Relaxed crystal structures

CaLuTiO4F (Pnma), relaxed in HSE06:
{"group": "Pnma", "cell": {"a": 10.44, "b": 3.669, "c": 11.296}, "sites": [["Lu", "4c", 0.1176, 0.25, 0.2126], ["Ca", "4c", 0.1519, 0.25, 0.5581], ["Ti", "4c", 0.1803, 0.25, 0.8747], ["O", "4c", 0.0172, 0.25, 0.8319], ["O", "4c", 0.2112, 0.25, 0.0388], ["O", "4c", 0.2686, 0.25, 0.7269], ["O", "4c", 0.2559, 0.25, 0.3749], ["F", "4c", 0.4915, 0.25, 0.1067]]}

CaScTiO4F (Pnma), relaxed in HSE06:
{"group": "Pnma", "cell": {"a": 10.283, "b": 3.593, "c": 11.059}, "sites": [["Sc", "4c", 0.1198, 0.25, 0.2205], ["Ca", "4c", 0.1517, 0.25, 0.5709], ["Ti", "4c", 0.1789, 0.25, 0.8821], ["O", "4c", 0.0193, 0.25, 0.8244], ["O", "4c", 0.2027, 0.25, 0.0521], ["O", "4c", 0.2801, 0.25, 0.7365], ["O", "4c", 0.2532, 0.25, 0.3827], ["F", "4c", 0.4921, 0.25, 0.1093]]}

Ca2NbO4F (Pnma), relaxed in HSE06:
{"group": "Pnma", "cell": {"a": 10.653, "b": 3.826, "c": 11.527}, "sites": [["Ca", "4c", 0.1215, 0.25, 0.2071], ["Ca", "4c", 0.1448, 0.25, 0.5551], ["Nb", "4c", 0.1762, 0.25, 0.8746], ["O", "4c", 0.0088, 0.25, 0.8507], ["O", "4c", 0.2341, 0.25, 0.0317], ["O", "4c", 0.2553, 0.25, 0.7279], ["O", "4c", 0.2748, 0.25, 0.378], ["F", "4c", 0.4998, 0.25, 0.1033]]}

Ca2TaO4F (Pnma), relaxed in HSE06:
{"group": "Pnma", "cell": {"a": 10.661, "b": 3.829, "c": 11.571}, "sites": [["Ca", "4c", 0.1217, 0.25, 0.205], ["Ca", "4c", 0.144, 0.25, 0.5561], ["Ta", "4c", 0.1757, 0.25, 0.875], ["O", "4c", 0.0068, 0.25, 0.8518], ["O", "4c", 0.236, 0.25, 0.0317], ["O", "4c", 0.2545, 0.25, 0.7281], ["O", "4c", 0.2785, 0.25, 0.3784], ["F", "4c", 0.5017, 0.25, 0.1035]]}

YMnTiO4F (Pnma), relaxed in HSE06:
{"group": "Pnma", "cell": {"a": 10.368, "b": 3.761, "c": 11.073}, "sites": [["Y", "4c", 0.1391, 0.25, 0.2039], ["Mn", "4c", 0.1736, 0.25, 0.525], ["Ti", "4c", 0.1575, 0.25, 0.8585], ["O", "4c", -0.0119, 0.25, 0.8456], ["O", "4c", 0.2298, 0.25, 0.0176], ["O", "4c", 0.2363, 0.25, 0.7053], ["O", "4c", 0.2953, 0.25, 0.3567], ["F", "4c", 0.534, 0.25, 0.112]]}

YCdTiO4F (Pnma), relaxed in HSE06:
{"group": "Pnma", "cell": {"a": 10.365, "b": 3.714, "c": 11.41}, "sites": [["Y", "4c", 0.1241, 0.25, 0.2094], ["Cd", "4c", 0.154, 0.25, 0.548], ["Ti", "4c", 0.174, 0.25, 0.8699], ["O", "4c", 0.0072, 0.25, 0.8398], ["O", "4c", 0.2189, 0.25, 0.0317], ["O", "4c", 0.256, 0.25, 0.7214], ["O", "4c", 0.2685, 0.25, 0.3677], ["F", "4c", 0.5002, 0.25, 0.1078]]}

YCdTiO4F (Pnma), relaxed in r2SCAN:
{"group": "Pnma", "cell": {"a": 10.348, "b": 3.71, "c": 11.428}, "sites": [["Y", "4c", 0.1234, 0.25, 0.2096], ["Cd", "4c", 0.1509, 0.25, 0.5492], ["Ti", "4c", 0.1749, 0.25, 0.8713], ["O", "4c", 0.0066, 0.25, 0.8406], ["O", "4c", 0.2198, 0.25, 0.0332], ["O", "4c", 0.2549, 0.25, 0.7215], ["O", "4c", 0.2655, 0.25, 0.3694], ["F", "4c", 0.4975, 0.25, 0.1072]]}

LaLuTiO5 (Pnma), relaxed in HSE06:
{"group": "Pnma", "cell": {"a": 10.556, "b": 3.763, "c": 11.353}, "sites": [["La", "4c", 0.11, 0.25, 0.2129], ["Lu", "4c", 0.1333, 0.25, 0.5465], ["Ti", "4c", 0.1815, 0.25, 0.8761], ["O", "4c", 0.0155, 0.25, 0.8613], ["O", "4c", 0.2423, 0.25, 0.0316], ["O", "4c", 0.2479, 0.25, 0.7213], ["O", "4c", 0.2643, 0.25, 0.3796], ["O", "4c", 0.4941, 0.25, 0.1007]]}

YScTiO5 (Pnma), relaxed in HSE06:
{"group": "Pnma", "cell": {"a": 10.05, "b": 3.596, "c": 11.006}, "sites": [["Y", "4c", 0.126, 0.25, 0.2183], ["Sc", "4c", 0.1317, 0.25, 0.5457], ["Ti", "4c", 0.1678, 0.25, 0.8809], ["O", "4c", -0.0064, 0.25, 0.8599], ["O", "4c", 0.243, 0.25, 0.039], ["O", "4c", 0.2367, 0.25, 0.7223], ["O", "4c", 0.2683, 0.25, 0.3839], ["O", "4c", 0.5008, 0.25, 0.101]]}

LaInTiO5 (Pnma), relaxed in r2SCAN:
{"group": "Pnma", "cell": {"a": 10.407, "b": 3.747, "c": 11.371}, "sites": [["La", "4c", 0.1197, 0.25, 0.2065], ["In", "4c", 0.1251, 0.25, 0.548], ["Ti", "4c", 0.1717, 0.25, 0.872], ["O", "4c", 0.0007, 0.25, 0.87], ["O", "4c", 0.255, 0.25, 0.0215], ["O", "4c", 0.2321, 0.25, 0.7115], ["O", "4c", 0.2853, 0.25, 0.3673], ["O", "4c", 0.5036, 0.25, 0.1022]]}

LaLuVO5 (Pnma), relaxed in HSE06:
{"group": "Pnma", "cell": {"a": 10.491, "b": 3.766, "c": 11.275}, "sites": [["La", "4c", 0.1137, 0.25, 0.2157], ["Lu", "4c", 0.135, 0.25, 0.5454], ["V", "4c", 0.1774, 0.25, 0.8774], ["O", "4c", 0.0178, 0.25, 0.8656], ["O", "4c", 0.2435, 0.25, 0.0304], ["O", "4c", 0.2488, 0.25, 0.723], ["O", "4c", 0.2677, 0.25, 0.3808], ["O", "4c", 0.4948, 0.25, 0.1018]]}

LaLuTiO5 (Pnma), relaxed in HSE06:
{"group": "Pnma", "cell": {"a": 10.593, "b": 3.793, "c": 11.189}, "sites": [["Lu", "4c", 0.1085, 0.25, 0.2308], ["La", "4c", 0.1382, 0.25, 0.5716], ["Ti", "4c", 0.18, 0.25, 0.8822], ["O", "4c", 0.0257, 0.25, 0.8225], ["O", "4c", 0.2085, 0.25, 0.0489], ["O", "4c", 0.2831, 0.25, 0.7434], ["O", "4c", 0.2674, 0.25, 0.3839], ["O", "4c", 0.4957, 0.25, 0.1055]]}

LaLuTiO5 (P21/c), relaxed in HSE06:
{"group": "P2_1/c", "cell": {"a": 9.56, "b": 7.238, "c": 6.847, "beta": 106.05}, "sites": [["La", "4e", 0.1405, 0.1268, 0.4497], ["Lu", "4e", 0.5149, 0.6541, 0.1978], ["Ti", "4e", 0.2103, 0.5906, 0.4684], ["O", "4e", 0.2494, 0.4163, 0.6733], ["O", "4e", 0.1053, 0.4341, 0.2785], ["O", "4e", 0.391, 0.657, 0.456], ["O", "4e", 0.1129, 0.7823, 0.5218], ["O", "4e", 0.4025, 0.3961, 0.09]]}
